Relaxed structures from a DFT study of an O vacancy near the interface of monoclinic ZrO2(001) on amorphous SiO2

They can include metastable forms and reference structures, such as a clean host or a free molecule. Learned potentials proposed many of the starting structures, and made any amorphous part.

A reaction's end (HO177Si39Zr50, charge +1), relaxed in HSE06:
267
Lattice="11.5549 0 0 0.1303 11.6515 0 0 0 26.6745" pbc="T T T"
O 10.616 1.844 0.133
O 0.551 4.121 0.08
O 2.912 8.714 0.127
O 8.035 8.907 0.104
O 3.502 11.426 0.1
O 1.205 6.811 0.244
O 6.25 4.184 0.343
O 2.823 2.305 0.541
O 9.748 5.356 0.546
O 0.616 9.39 0.533
O 7.531 0.284 0.642
Zr 5.778 11.492 0.652
O 5.487 7.092 0.809
Zr 3.566 6.833 1.005
Zr 10.104 9.084 0.986
Zr 0.821 2.261 1.252
Zr 7.854 4.525 1.263
Zr 9.215 0.799 1.42
Zr 4.8 3.222 1.412
Zr 0.157 5.641 1.602
Zr 2.458 10.196 1.571
Zr 6.89 8.062 1.67
O 1.231 0.33 1.809
O 8.407 2.717 1.845
O 3.697 4.935 1.803
O 5.938 9.825 1.903
O 10.756 7.424 2.039
O 5.532 1.488 2.396
O 10.223 10.802 2.431
O 7.819 6.232 2.472
O 0.938 3.828 2.571
O 3.334 8.463 2.607
O 8.72 8.746 2.731
O 10.944 1.771 2.771
O 1.759 6.334 2.83
O 3.92 11.064 2.812
O 6.39 4.056 2.862
O 8.216 0.574 3.306
O 3.584 2.884 3.261
O 10.433 5.175 3.251
O 1.284 9.837 3.298
O 5.961 7.664 3.513
Zr 0.249 0.019 3.68
Zr 7.234 2.326 3.717
Zr 2.683 4.667 3.723
Zr 9.604 7.047 3.726
Zr 4.913 9.445 3.765
Zr 4.036 1.08 4.038
Zr 1.818 8.02 4.144
Zr 8.772 10.407 4.102
Zr 10.974 3.402 4.169
Zr 6.397 5.76 4.175
O 1.985 0.811 4.439
O 8.964 3.065 4.547
O 4.395 5.44 4.513
O 6.753 10.122 4.495
O 11.353 7.634 4.595
O 5.926 1.349 5.068
O 1.33 3.683 5.133
O 8.293 6.002 5.125
O 10.65 10.66 5.072
O 3.693 8.338 5.187
O 11.282 1.488 5.372
O 6.703 3.82 5.424
O 2.127 6.132 5.441
O 9.072 8.465 5.395
O 4.465 10.816 5.379
O 3.652 2.089 5.938
O 8.384 11.434 5.946
O 10.606 4.458 5.97
O 1.409 9.063 5.951
O 6.031 6.685 6.069
Zr 1.642 1.768 6.303
Zr 6.379 11.072 6.314
Zr 8.584 4.11 6.366
Zr 3.994 6.429 6.398
Zr 10.978 8.716 6.359
Zr 10.012 0.44 6.723
Zr 5.387 2.796 6.732
Zr 0.805 5.118 6.794
Zr 7.782 7.435 6.784
Zr 3.171 9.75 6.758
O 2.187 11.548 7.057
O 9.106 2.287 7.195
O 4.456 4.6 7.181
O 6.832 9.235 7.15
O 11.447 6.933 7.26
O 6.297 1.095 7.7
O 1.688 3.417 7.743
O 10.996 10.402 7.67
O 8.647 5.753 7.766
O 4.065 8.056 7.796
O 0.156 1.318 7.984
O 7.134 3.674 8.026
O 4.886 10.632 7.964
O 2.515 5.981 8.068
O 9.478 8.294 8.063
O 8.911 0.101 8.555
O 4.365 2.49 8.582
O 11.234 4.745 8.632
O 2.077 9.411 8.553
O 6.728 7.129 8.701
Zr 8.027 1.922 8.94
Zr 1.159 11.236 8.889
Zr 3.388 4.275 9
Zr 5.749 8.915 8.97
Zr 10.351 6.606 9.063
Zr 4.826 0.639 9.295
Zr 0.207 2.938 9.379
Zr 7.149 5.289 9.411
Zr 9.468 9.943 9.366
Zr 2.551 7.633 9.467
O 2.809 0.327 9.634
O 7.498 9.623 9.804
O 5.167 4.982 9.904
O 0.575 7.138 9.938
O 9.757 2.441 9.961
O 11.376 10.205 10.206
O 6.722 0.877 10.323
O 2.058 3.229 10.328
O 9.015 5.489 10.36
O 4.473 7.841 10.425
O 0.548 0.98 10.593
O 7.401 3.391 10.58
O 5.221 10.336 10.562
O 2.904 5.651 10.677
O 9.819 7.953 10.779
O 4.465 1.646 11.107
O 2.128 8.867 11.156
O 9.083 11.101 11.227
O 11.376 3.952 11.255
Zr 2.44 1.269 11.479
Zr 9.342 3.837 11.485
O 6.789 6.231 11.587
Zr 4.792 6.017 11.667
Zr 0.149 8.208 11.749
Zr 7.131 10.543 11.676
Zr 10.948 11.445 11.824
Zr 6.287 2.213 11.859
Zr 3.865 9.572 11.918
Zr 1.618 4.638 12.082
O 2.921 11.238 12.298
Zr 8.487 7.131 12.497
O 7.637 8.885 12.483
O 5.192 3.873 12.611
O 1.508 6.859 12.625
O 11.119 9.793 12.733
O 2.666 2.932 12.848
O 8.242 2.724 12.894
O 7.185 0.592 13.043
O 4.029 7.802 13.018
O 9.405 5.018 13.108
O 5.422 10.602 13.135
O 0.443 0.638 13.315
O 3.383 5.455 13.316
O 10.593 7.096 13.27
O 4.877 1.627 13.647
Si 4.103 3.129 13.597
Si 2.779 6.939 13.629
H 9.637 0.801 13.743
O 0.451 4.771 13.651
Si 8.322 1.439 13.879
Si 10.667 5.589 13.986
Si 5.033 0.069 14.284
O 1.539 9.92 14.344
O 8.114 6.973 14.447
Si 0.713 11.343 14.611
O 3.814 11.304 15.016
O 3.896 3.527 15.104
O 2.339 7.495 15.081
O 10.803 10.976 15.223
O 8.008 1.767 15.427
O 6.06 0.196 15.515
O 10.49 5.343 15.574
Si 1.657 8.879 15.596
O 9.099 9.025 15.727
O 1.405 0.371 15.844
Si 8.283 7.627 15.904
O 0.153 8.685 16.133
Si 10.457 9.729 16.202
Si 2.884 11.248 16.321
Si 6.741 1.363 16.4
O 6.834 7.888 16.536
O 5.829 2.686 16.636
Si 4.471 3.585 16.602
O 2.567 9.685 16.675
O 4.662 5.154 16.899
Si 10.317 5.765 17.13
O 9.044 6.752 17.056
O 3.416 0.346 17.57
O 3.33 2.988 17.563
O 0.103 6.519 17.619
O 4.599 7.726 17.723
O 10.294 10.282 17.688
O 7.129 0.733 17.825
Si 6.102 8.338 17.889
Si 4.162 6.193 18.046
O 6.32 9.927 18
O 10.11 4.587 18.258
O 2.582 6.104 18.264
Si 3.007 1.666 18.425
O 1.447 1.577 18.785
Si 7.009 11.125 18.841
Si 1.123 6.409 18.862
Si 10.067 10.654 19.23
O 6.665 7.709 19.282
O 4.951 5.708 19.366
O 10.716 0.376 19.542
O 8.463 10.765 19.476
O 3.963 1.715 19.707
O 1.159 7.786 19.683
Si 10.774 4.352 19.753
O 0.591 5.214 19.81
Si 0.324 1.416 19.943
O 5.929 11.446 19.992
O 11.13 2.826 20.084
Si 6.145 6.451 20.15
O 10.744 9.503 20.148
O 7.376 5.451 20.382
O 1.772 10.167 20.538
Si 0.654 8.982 20.613
Si 4.778 0.789 20.745
O 9.798 4.826 20.953
O 1.108 0.94 21.296
O 5.766 1.755 21.566
Si 8.34 4.994 21.593
O 5.504 6.861 21.587
O 3.756 11.648 21.597
Si 2.164 11.291 21.654
O 5.254 4.25 22.106
O 7.756 3.575 22.181
O 0.552 8.517 22.164
Si 6.247 3.014 22.431
Si 5.085 5.753 22.689
O 8.338 6.171 22.733
O 1.732 10.658 23.102
O 3.595 5.878 23.238
Si 0.768 9.388 23.506
O 6.082 2.479 23.96
O 6.067 5.913 23.964
Si 7.487 6.645 24.044
O 10.9 9.886 24.064
O 7.255 8.224 24.296
O 10.257 0.692 24.422
O 11.345 3.001 24.506
O 1.747 4.684 24.456
O 8.402 10.491 24.559
O 3.564 1.455 24.672
Si 3.252 5.189 24.668
O 1.369 8.466 24.686
O 10.835 5.535 24.839
Si 9.925 10.855 24.882
Si 4.844 2.447 24.974
O 4.192 3.913 25.037
Si 0.355 4.379 25.143
Si 11.214 1.621 25.288
Si 7.398 9.473 25.333
O 8.262 6.076 25.355
O 1.163 1.092 25.754
O 3.47 6.218 25.841
Si 9.797 6.254 25.843
O 6.066 10.267 25.765
Si 2.798 1.107 26.059
O 10.246 7.763 26.096
Si 1.413 8.291 26.282
O 5.276 1.849 26.438
O 10.063 10.85 26.504

A reaction's end (HO177Si39Zr50, charge +1), relaxed in HSE06:
267
Lattice="11.5549 0 0 0.1303 11.6515 0 0 0 26.6745" pbc="T T T"
O 10.61 1.843 0.137
O 0.549 4.121 0.082
O 2.903 8.714 0.128
O 8.026 8.907 0.106
O 3.493 11.423 0.103
O 1.196 6.812 0.24
O 6.23 4.182 0.335
O 2.812 2.301 0.541
O 0.607 9.388 0.531
O 7.526 0.277 0.644
O 9.743 5.354 0.552
Zr 5.771 11.489 0.638
O 5.472 7.086 0.819
Zr 3.549 6.829 1
Zr 10.092 9.086 0.983
Zr 0.813 2.258 1.257
Zr 7.834 4.527 1.252
Zr 9.204 0.802 1.423
Zr 4.781 3.221 1.409
Zr 0.143 5.641 1.601
Zr 2.441 10.194 1.573
Zr 6.872 8.069 1.669
O 1.217 0.329 1.817
O 8.387 2.719 1.838
O 3.671 4.93 1.798
O 5.912 9.828 1.899
O 10.74 7.426 2.038
O 5.513 1.489 2.397
O 10.206 10.803 2.434
O 7.801 6.234 2.467
O 0.918 3.827 2.574
O 3.315 8.461 2.609
O 8.701 8.75 2.731
O 10.929 1.768 2.78
O 6.367 4.061 2.849
O 1.74 6.334 2.83
O 3.893 11.061 2.826
O 8.201 0.578 3.311
O 3.561 2.882 3.265
O 10.419 5.176 3.253
O 1.261 9.833 3.299
O 5.948 7.672 3.517
Zr 0.228 0.014 3.688
Zr 7.206 2.326 3.707
Zr 2.658 4.664 3.724
Zr 9.582 7.046 3.718
Zr 4.89 9.446 3.771
Zr 4.008 1.077 4.041
Zr 1.798 8.019 4.142
Zr 8.751 10.409 4.107
Zr 10.953 3.401 4.171
Zr 6.369 5.761 4.165
O 1.958 0.803 4.453
O 8.939 3.072 4.536
O 4.368 5.45 4.504
O 6.729 10.13 4.497
O 11.331 7.629 4.593
O 5.898 1.35 5.066
O 1.305 3.68 5.139
O 8.266 6 5.122
O 10.626 10.657 5.082
O 3.666 8.34 5.189
O 11.255 1.484 5.396
O 6.669 3.82 5.402
O 2.099 6.129 5.44
O 9.046 8.46 5.391
O 4.439 10.815 5.391
O 3.619 2.079 5.942
O 10.579 4.46 5.97
O 1.382 9.06 5.952
O 8.361 11.432 5.959
O 6.002 6.679 6.067
Zr 1.612 1.75 6.324
Zr 8.553 4.123 6.342
Zr 6.351 11.075 6.318
Zr 3.963 6.436 6.395
Zr 10.955 8.701 6.352
Zr 9.985 0.432 6.747
Zr 5.35 2.804 6.716
Zr 0.78 5.106 6.795
Zr 7.75 7.432 6.779
Zr 3.133 9.757 6.77
O 2.144 11.542 7.083
O 9.081 2.296 7.181
O 4.406 4.597 7.166
O 6.807 9.236 7.15
O 11.423 6.92 7.261
O 6.268 1.11 7.692
O 10.956 10.378 7.686
O 1.652 3.403 7.753
O 8.62 5.751 7.767
O 4.027 8.059 7.797
O 0.116 1.294 8.031
O 7.089 3.7 7.987
O 9.45 8.273 8.047
O 4.864 10.636 7.977
O 2.479 5.981 8.067
O 8.884 0.107 8.59
O 4.337 2.494 8.58
O 11.205 4.732 8.642
O 2.03 9.406 8.561
O 6.7 7.135 8.696
Zr 7.968 1.968 8.885
Zr 3.354 4.274 8.998
Zr 5.73 8.919 8.974
Zr 1.108 11.22 8.953
Zr 10.328 6.585 9.066
Zr 4.793 0.652 9.301
Zr 9.473 9.892 9.336
Zr 0.172 2.924 9.407
Zr 7.125 5.297 9.413
Zr 2.515 7.628 9.463
O 2.77 0.326 9.651
O 7.465 9.629 9.819
O 5.133 4.998 9.885
O 0.532 7.155 9.947
O 9.707 2.407 9.973
O 6.743 0.872 10.306
O 2.036 3.228 10.336
O 11.293 10.256 10.252
O 8.988 5.498 10.378
O 4.426 7.844 10.421
O 7.368 3.401 10.532
O 5.172 10.326 10.581
H 8.557 0.29 10.735
O 0.518 0.997 10.679
O 2.865 5.654 10.665
O 9.782 7.994 10.757
O 4.458 1.619 11.104
O 2.068 8.905 11.145
O 9.015 11.151 11.183
O 11.341 3.936 11.263
Zr 2.439 1.275 11.508
Zr 9.298 3.81 11.497
O 6.754 6.242 11.581
Zr 4.759 6.01 11.659
Zr 0.1 8.27 11.741
Zr 6.992 10.497 11.728
Zr 6.31 2.2 11.886
Zr 3.796 9.565 11.923
Zr 10.932 11.598 12.034
Zr 1.593 4.639 12.076
O 2.911 11.245 12.329
Zr 8.465 7.111 12.499
O 7.643 8.891 12.501
O 5.175 3.872 12.58
O 1.47 6.898 12.607
O 11.04 9.862 12.754
O 7.189 0.55 12.94
O 8.157 2.722 12.854
O 2.658 2.942 12.862
O 3.995 7.804 13.013
O 9.383 5.015 13.108
O 10.562 7.104 13.241
O 5.365 10.569 13.165
O 3.341 5.461 13.291
O 0.553 0.67 13.412
O 4.862 1.613 13.636
Si 4.111 3.127 13.587
O 0.437 4.794 13.642
Si 2.738 6.943 13.613
Si 8.583 1.293 13.664
Si 10.645 5.598 13.975
Si 5.022 0.068 14.301
O 8.116 6.965 14.449
O 1.552 9.929 14.373
Si 0.759 11.36 14.701
O 3.977 3.571 15.086
O 2.319 7.477 15.078
O 3.824 11.336 15.088
O 10.825 11.002 15.245
O 8.184 1.601 15.257
O 6.113 0.173 15.461
O 10.484 5.355 15.564
Si 1.664 8.865 15.611
O 9.112 9.034 15.686
Si 8.309 7.633 15.901
O 1.427 0.333 15.97
O 0.154 8.686 16.132
Si 10.46 9.735 16.191
Si 6.915 1.332 16.255
Si 2.92 11.208 16.407
O 6.015 2.688 16.482
O 6.865 7.877 16.545
Si 4.635 3.557 16.556
O 2.601 9.633 16.695
O 4.776 5.12 16.925
Si 10.351 5.775 17.126
O 9.098 6.79 17.059
O 3.518 2.898 17.507
O 0.166 6.491 17.589
O 3.442 0.265 17.684
O 7.239 0.715 17.716
O 4.645 7.703 17.733
O 10.288 10.256 17.682
Si 6.143 8.334 17.902
Si 4.223 6.161 18.047
O 6.382 9.92 18
O 10.13 4.608 18.264
O 2.637 6.068 18.255
Si 3.088 1.664 18.438
O 1.515 1.675 18.762
Si 1.174 6.39 18.845
Si 7.078 11.159 18.783
Si 10.113 10.671 19.217
O 6.7 7.706 19.299
O 4.987 5.696 19.388
O 10.807 0.378 19.478
O 8.513 10.816 19.477
O 1.191 7.774 19.66
O 3.995 1.759 19.752
Si 10.802 4.355 19.755
O 0.625 5.21 19.803
Si 0.388 1.438 19.907
O 5.985 11.518 19.913
O 11.154 2.825 20.08
O 10.789 9.521 20.138
Si 6.18 6.447 20.164
O 7.412 5.448 20.398
O 1.827 10.146 20.517
Si 0.694 8.975 20.593
Si 4.832 0.796 20.736
O 9.832 4.821 20.966
O 1.177 0.933 21.249
O 5.817 1.729 21.598
Si 8.373 4.987 21.609
O 5.534 6.851 21.602
Si 2.219 11.278 21.624
O 3.817 11.616 21.568
O 5.276 4.233 22.105
O 0.582 8.517 22.148
O 7.785 3.572 22.203
Si 6.276 3.006 22.447
Si 5.1 5.735 22.689
O 8.361 6.163 22.753
O 1.765 10.659 23.076
O 3.606 5.86 23.23
Si 0.791 9.397 23.486
O 6.091 2.487 23.98
O 6.075 5.89 23.971
O 10.923 9.905 24.043
Si 7.489 6.633 24.052
O 7.249 8.211 24.299
O 10.245 0.698 24.425
O 11.345 3.001 24.509
O 1.74 4.694 24.453
O 8.412 10.471 24.549
O 3.563 1.45 24.673
Si 3.25 5.188 24.663
O 1.372 8.476 24.68
O 10.827 5.532 24.844
Si 9.933 10.85 24.872
Si 4.841 2.445 24.977
O 4.179 3.907 25.044
Si 0.352 4.381 25.144
Si 11.208 1.621 25.29
Si 7.399 9.467 25.326
O 8.253 6.069 25.373
O 1.155 1.085 25.753
O 3.467 6.222 25.833
Si 9.792 6.252 25.848
O 6.069 10.268 25.753
Si 2.789 1.103 26.057
O 10.237 7.763 26.094
Si 1.405 8.294 26.276
O 5.266 1.844 26.442
O 10.062 10.844 26.497

A reaction's end (HO177Si39Zr50, charge +1), relaxed in r2SCAN:
267
Lattice="11.5549 0 0 0.1303 11.6515 0 0 0 26.6745" pbc="T T T"
O 0.562 4.111 0.034
O 10.61 1.837 0.084
O 2.917 8.705 0.079
O 8.031 8.909 0.09
O 3.493 11.411 0.059
O 1.203 6.797 0.206
O 6.21 4.19 0.31
O 2.808 2.289 0.484
O 9.755 5.335 0.536
O 0.611 9.376 0.485
O 7.519 0.265 0.595
Zr 5.749 11.478 0.635
O 5.501 7.064 0.74
Zr 3.575 6.817 0.959
Zr 10.095 9.071 0.962
Zr 0.811 2.247 1.22
Zr 7.836 4.518 1.224
Zr 9.205 0.783 1.377
Zr 4.77 3.201 1.378
Zr 2.44 10.175 1.535
Zr 0.152 5.624 1.573
Zr 6.88 8.044 1.648
O 1.217 0.315 1.784
O 8.388 2.705 1.809
O 3.67 4.926 1.775
O 5.919 9.806 1.885
O 10.755 7.418 2.025
O 5.509 1.457 2.363
O 10.209 10.777 2.403
O 0.916 3.806 2.545
O 7.807 6.209 2.458
O 3.313 8.432 2.574
O 10.911 1.749 2.748
O 8.697 8.722 2.719
O 6.357 4.034 2.847
O 1.726 6.312 2.832
O 3.896 11.043 2.787
O 3.531 2.85 3.218
O 10.405 5.153 3.231
O 8.185 0.549 3.271
O 1.247 9.806 3.265
O 5.915 7.624 3.485
Zr 7.209 2.302 3.701
Zr 2.652 4.643 3.719
Zr 9.578 7.021 3.717
Zr 0.348 11.647 3.665
Zr 4.879 9.419 3.757
Zr 4.01 1.058 4.017
Zr 10.939 3.381 4.149
Zr 1.789 8.001 4.128
Zr 8.738 10.384 4.083
Zr 6.372 5.732 4.169
O 1.956 0.759 4.448
O 8.929 3.045 4.536
O 4.369 5.386 4.528
O 6.716 10.085 4.483
O 11.325 7.592 4.603
O 5.893 1.328 5.044
O 1.298 3.664 5.122
O 8.268 5.977 5.129
O 10.62 10.632 5.068
O 3.661 8.314 5.181
O 11.245 1.471 5.37
O 9.03 8.447 5.394
O 4.419 10.803 5.378
O 6.669 3.808 5.455
O 2.096 6.12 5.45
O 3.612 2.102 5.909
O 1.363 9.08 5.933
O 8.338 11.418 5.922
O 10.564 4.444 5.965
O 5.993 6.677 6.066
Zr 1.606 1.733 6.311
Zr 6.335 11.045 6.318
Zr 8.55 4.081 6.394
Zr 3.96 6.404 6.416
Zr 10.936 8.695 6.363
Zr 9.964 0.415 6.717
Zr 5.343 2.767 6.735
Zr 0.766 5.102 6.79
Zr 7.75 7.405 6.791
Zr 3.118 9.734 6.767
O 2.181 11.552 7.121
O 9.032 2.248 7.175
O 4.446 4.593 7.235
O 6.785 9.206 7.159
O 11.433 6.929 7.28
O 6.221 1.065 7.677
O 1.651 3.389 7.749
O 10.948 10.37 7.703
O 8.607 5.716 7.795
O 4.011 8.034 7.811
O 0.1 1.285 8.003
O 4.814 10.596 7.979
O 7.082 3.629 8.132
O 2.467 5.953 8.1
O 9.425 8.26 8.068
O 8.836 0.065 8.524
O 4.248 2.437 8.567
O 11.189 4.733 8.614
O 1.986 9.373 8.562
O 6.667 7.079 8.73
Zr 7.976 1.861 8.97
Zr 3.342 4.248 9.038
Zr 5.703 8.892 8.997
Zr 1.069 11.203 8.962
Zr 10.315 6.588 9.086
Zr 4.692 0.599 9.293
Zr 0.183 2.922 9.364
Zr 9.451 9.912 9.386
Zr 7.112 5.271 9.482
Zr 2.505 7.62 9.485
O 2.686 0.232 9.768
O 7.446 9.62 9.801
O 9.714 2.474 9.882
O 5.129 4.864 10.001
O 0.53 7.125 9.992
O 6.564 0.883 10.271
O 11.314 10.191 10.31
O 2.013 3.208 10.375
O 8.989 5.508 10.424
O 4.435 7.804 10.448
O 5.16 10.323 10.575
O 0.407 0.999 10.676
O 2.851 5.664 10.719
O 7.425 3.354 10.807
O 9.754 8.006 10.78
O 4.287 1.652 11.111
O 9.01 11.168 11.125
O 11.345 4.049 11.191
O 2.102 8.894 11.195
Zr 9.38 3.784 11.502
Zr 2.269 1.231 11.617
O 6.722 6.225 11.597
Zr 7.119 10.615 11.646
Zr 4.723 6.013 11.72
Zr 6.04 2.243 11.827
Zr 0.095 8.254 11.785
Zr 3.836 9.58 11.962
Zr 10.78 11.503 12.003
Zr 1.559 4.665 12.114
O 7.581 8.909 12.441
Zr 8.421 7.149 12.457
O 2.986 11.254 12.461
O 5.093 3.888 12.714
O 1.442 6.91 12.74
O 11.055 9.799 12.848
O 7.297 1.086 12.879
O 2.557 2.957 12.923
O 9.697 2.103 12.98
O 4.007 7.811 13.072
O 5.548 10.747 13.103
O 9.217 4.853 13.198
O 10.492 6.956 13.169
O 0.574 0.666 13.327
O 3.308 5.47 13.381
H 10.456 2.353 13.537
O 0.306 4.675 13.643
O 4.697 1.602 13.702
Si 3.99 3.13 13.685
Si 2.745 6.968 13.704
Si 8.625 0.89 13.921
Si 10.517 5.498 13.986
Si 5.06 0.087 14.328
O 8.154 7.026 14.446
O 1.63 9.918 14.382
Si 0.897 11.392 14.64
O 3.832 3.545 15.189
O 2.384 7.509 15.186
O 4.055 11.016 15.184
O 8.259 1.752 15.327
O 6.216 0.33 15.405
O 11.026 11.097 15.363
O 10.399 5.303 15.585
O 9.14 9.163 15.611
Si 1.671 8.892 15.661
O 1.699 0.471 15.76
Si 8.369 7.743 15.87
O 0.137 8.671 16.095
Si 10.507 9.792 16.181
Si 6.946 1.479 16.282
Si 3.025 11.22 16.405
O 6.025 2.824 16.461
O 6.926 7.945 16.54
Si 4.62 3.653 16.59
O 4.765 5.24 16.844
O 2.488 9.727 16.802
O 9.206 6.95 17.039
Si 10.366 5.828 17.12
O 0.254 6.45 17.501
O 3.547 0.368 17.633
O 3.591 3.029 17.653
O 4.687 7.806 17.718
O 10.282 10.242 17.692
O 7.199 0.844 17.751
Si 6.196 8.418 17.887
O 6.424 10.01 17.946
Si 4.271 6.258 18.017
O 10.107 4.71 18.3
O 2.696 6.156 18.288
Si 3.131 1.716 18.458
O 1.544 1.675 18.718
Si 1.201 6.438 18.808
Si 7.075 11.24 18.779
Si 10.113 10.725 19.209
O 5.089 5.746 19.311
O 6.744 7.798 19.296
O 10.825 0.432 19.428
O 8.517 10.912 19.466
O 1.135 7.851 19.571
O 3.975 1.762 19.814
Si 10.829 4.417 19.762
O 0.652 5.276 19.792
Si 0.415 1.476 19.874
O 5.963 11.516 19.916
O 11.201 2.878 20.035
Si 6.243 6.507 20.138
O 10.77 9.598 20.173
O 7.485 5.521 20.385
O 1.829 10.184 20.496
Si 0.683 9.022 20.565
Si 4.833 0.794 20.771
O 9.884 4.848 21.006
O 1.193 0.972 21.227
O 5.849 1.72 21.609
Si 8.409 5.02 21.614
O 5.556 6.869 21.572
Si 2.214 11.304 21.623
O 3.822 11.614 21.609
O 5.292 4.238 22.041
O 0.602 8.516 22.107
O 7.803 3.596 22.174
Si 6.296 3.025 22.426
Si 5.108 5.737 22.642
O 8.381 6.175 22.778
O 1.731 10.678 23.064
O 3.608 5.857 23.171
Si 0.78 9.389 23.458
O 6.069 5.865 23.941
O 6.112 2.531 23.968
O 10.9 9.868 24.013
Si 7.476 6.619 24.064
O 7.231 8.196 24.3
O 10.244 0.678 24.374
O 1.723 4.722 24.395
O 11.364 2.982 24.456
O 8.396 10.467 24.529
O 3.577 1.44 24.624
Si 3.241 5.193 24.61
O 1.375 8.455 24.637
O 10.794 5.502 24.805
Si 9.924 10.835 24.84
Si 4.845 2.451 24.946
O 4.156 3.904 25.003
Si 0.348 4.37 25.098
Si 11.212 1.601 25.238
Si 7.386 9.463 25.316
O 8.223 6.048 25.397
O 1.155 1.046 25.691
O 6.046 10.251 25.737
O 3.47 6.234 25.775
Si 9.782 6.231 25.829
Si 2.787 1.085 26.001
O 10.233 7.744 26.058
Si 1.416 8.277 26.235
O 5.273 1.843 26.407
O 10.069 10.84 26.464
